Relaxed structures: I4/mmm In(101) on P4mm BaTiO3(100)

5 cells of In(101) on 3 of BaTiO3(100), with [13-1] along [011]; the film is strained by +2.4% and −1.3% in the plane and −0.7% along its normal. The learned potential PET-MAD placed the film on the substrate, for up to three pairs of terminations. DFT then relaxed up to 6 Å on each side of the interface, with the rest of the substrate held and the rest of the film rigid, and the same atoms of each slab alone.

The interface (Ba15In25O45Ti15), relaxed in r2SCAN+rVV10:
100
Lattice="3.9762 4.0379 0 -7.9523 4.0379 0 0 0 44.8" pbc="T T F"
O -1.995 1.968 6.814
O -5.971 6.006 6.814
O -1.995 6.006 6.814
Ba 0.01 0.02 6.859
Ba -3.967 4.058 6.859
Ba 0.01 4.058 6.859
O -0.008 1.98 8.725
Ti -1.972 2.074 8.707
Ti 2.004 2.074 8.707
O -5.966 3.969 8.717
O -1.99 3.969 8.717
O 1.986 3.969 8.717
O -3.985 6.018 8.725
O -0.009 6.018 8.725
Ti -1.972 6.112 8.707
Ba 0.004 0.014 10.764
O -1.99 1.972 10.754
Ba -3.973 4.052 10.764
Ba 0.004 4.052 10.764
O -5.966 6.01 10.754
O -1.99 6.01 10.754
O 0 1.974 12.725
Ti -1.988 2.087 12.725
Ti 1.988 2.087 12.725
O -5.964 3.953 12.725
O -1.988 3.953 12.725
O 1.988 3.953 12.725
O -3.976 6.012 12.725
O 0 6.012 12.725
Ti -1.988 6.125 12.725
Ba 0 0.013 14.713
O -1.988 1.974 14.713
Ba -3.976 4.051 14.713
Ba 0 4.051 14.713
O -5.964 6.012 14.713
O -1.988 6.012 14.713
O 0 1.974 16.701
Ti -1.988 2.087 16.701
Ti 1.988 2.087 16.701
O -5.964 3.953 16.701
O -1.988 3.953 16.701
O 1.988 3.953 16.701
O -3.976 6.012 16.701
O 0 6.012 16.701
Ti -1.988 6.125 16.701
Ba 0 0.013 18.689
O -1.988 1.974 18.689
Ba -3.976 4.051 18.689
Ba 0 4.051 18.689
O -5.964 6.012 18.689
O -1.988 6.012 18.689
Ti -2.019 2.09 20.631
Ti 1.957 2.088 20.641
Ti -2.024 6.119 20.633
O 0.024 1.967 20.683
O -5.953 3.937 20.683
O -1.979 3.946 20.686
O 2.005 3.94 20.694
O -3.951 5.999 20.698
O 0.029 5.998 20.688
Ba 0.007 0.017 22.7
O -1.959 1.969 22.684
Ba -4.013 4.026 22.701
Ba -0.01 4.045 22.692
O -5.968 5.979 22.694
O -1.958 6.001 22.696
Ti -2.029 2.09 24.545
Ti 1.973 2.147 24.569
O 2.044 3.936 24.625
O -3.951 5.982 24.634
Ti -2.097 6.067 24.561
O -2.01 3.926 24.66
O 0.078 5.912 24.736
O 0.049 1.979 24.752
O -5.922 3.864 24.773
In -0.18 2.233 27.128
In -5.793 4.036 27.126
In 0.247 5.459 27.078
In -2.678 4.453 27.217
In 3.045 3.158 27.406
In -5.309 2.781 30.026
In 1.094 4.404 29.974
In 0.293 1.236 30.078
In -2.074 3.555 30.099
In -4.423 5.926 30.106
In -1.661 1.812 32.712
In 1.52 2.62 32.712
In -4.047 4.235 32.712
In -0.866 5.042 32.712
In -3.252 7.465 32.712
In -3.524 2.369 35.321
In -0.343 3.176 35.321
In 2.838 3.984 35.321
In -5.91 4.791 35.321
In -2.729 5.599 35.321
In 0.186 1.327 38.015
In -5.381 2.942 38.015
In -2.2 3.749 38.015
In 0.981 4.557 38.015
In -4.586 6.172 38.015

The strained slab of I4/mmm In(101) alone (In25), relaxed in r2SCAN+rVV10:
25
Lattice="3.9762 4.0379 0 -7.9523 4.0379 0 0 0 24" pbc="T T F"
In -3.475 2.07 6.628
In -0.294 2.878 6.628
In 2.887 3.686 6.629
In -5.86 4.494 6.629
In -2.68 5.301 6.63
In 0.263 1.135 9.319
In -5.304 2.75 9.319
In -2.123 3.557 9.319
In 1.057 4.366 9.319
In -4.509 5.98 9.32
In -1.646 1.799 11.989
In 1.535 2.606 11.989
In -4.031 4.221 11.989
In -0.85 5.029 11.989
In -3.236 7.452 11.989
In -3.508 2.355 14.598
In -0.327 3.163 14.598
In 2.854 3.97 14.598
In -5.894 4.778 14.598
In -2.713 5.586 14.598
In 0.202 1.313 17.292
In -5.365 2.929 17.292
In -2.184 3.736 17.292
In 0.997 4.544 17.292
In -4.57 6.159 17.292

The interface (Ba15In25O45Ti15), relaxed in r2SCAN+rVV10:
100
Lattice="3.9762 4.0379 0 -7.9523 4.0379 0 0 0 44.8" pbc="T T F"
O 0.096 1.929 6.561
O -5.917 3.887 6.583
O -1.941 3.887 6.583
O 2.035 3.887 6.583
O -3.88 5.967 6.561
O 0.096 5.967 6.561
Ti -2.064 2.096 6.693
Ti 1.912 2.096 6.693
Ti -2.064 6.134 6.693
Ba -3.995 4.047 8.494
Ba -0.019 4.047 8.494
Ba 3.957 4.047 8.494
O -1.966 1.966 8.573
O -5.942 6.004 8.573
O -1.965 6.004 8.573
O 0.048 1.962 10.561
Ti -2.057 2.101 10.578
Ti 1.919 2.101 10.578
O -5.945 3.935 10.563
O -1.969 3.935 10.563
O 2.007 3.935 10.563
O -3.928 6 10.561
O 0.048 6 10.561
Ti -2.057 6.139 10.578
Ba 0 0.013 12.547
O -1.988 1.974 12.547
Ba -3.976 4.051 12.547
Ba 0 4.051 12.547
O -5.964 6.012 12.547
O -1.988 6.012 12.547
O 0 1.974 14.535
Ti -1.988 2.087 14.535
Ti 1.988 2.087 14.535
O -5.964 3.953 14.535
O -1.988 3.953 14.535
O 1.988 3.953 14.535
O -3.976 6.012 14.535
O 0 6.012 14.535
Ti -1.988 6.125 14.535
Ba 0 0.013 16.523
O -1.988 1.974 16.523
Ba -3.976 4.051 16.523
Ba 0 4.051 16.523
O -5.964 6.012 16.523
O -1.988 6.012 16.523
O 0 1.974 18.511
Ti -1.988 2.087 18.511
Ti 1.988 2.087 18.511
O -5.964 3.953 18.511
O -1.988 3.953 18.511
O 1.988 3.953 18.511
O -3.976 6.012 18.511
O 0 6.012 18.511
Ti -1.988 6.125 18.511
Ba 0.001 0.016 20.478
O -1.993 1.968 20.461
Ba -3.969 4.047 20.479
Ba 0.003 4.052 20.478
O -5.957 6.004 20.501
O -2.002 6.022 20.503
O 0.003 1.984 22.489
Ti -1.96 2.088 22.523
Ti 2.009 2.081 22.506
O -5.972 3.961 22.525
O -1.988 3.984 22.496
O 1.983 3.951 22.494
O -3.992 6.014 22.525
O -0.03 6.021 22.492
Ti -1.963 6.114 22.507
Ba -0.019 0.035 24.382
O -2.001 1.964 24.35
Ba -3.947 4.021 24.383
Ba 0.014 4.056 24.429
O -5.979 6.022 24.489
O -1.988 6.012 24.493
In -5.799 5.884 26.912
In -2.18 6.221 26.898
In -0.86 0.843 27.823
In -3.192 3.196 27.837
In -0.02 4.03 28.047
In -6.943 4.115 30.174
In -3.884 5.064 30.171
In 1.799 3.217 30.418
In -0.783 5.856 30.405
In -1.501 2.481 30.479
In 0.435 1.758 33.034
In -5.131 3.373 33.034
In -1.951 4.181 33.034
In 1.23 4.989 33.034
In -4.336 6.604 33.034
In -3.269 2.817 35.644
In -0.088 3.624 35.644
In 3.093 4.432 35.644
In -5.655 5.239 35.644
In -2.474 6.047 35.644
In -1.412 2.244 38.338
In 1.769 3.051 38.338
In -6.979 3.859 38.338
In -3.798 4.666 38.338
In -0.617 5.474 38.338
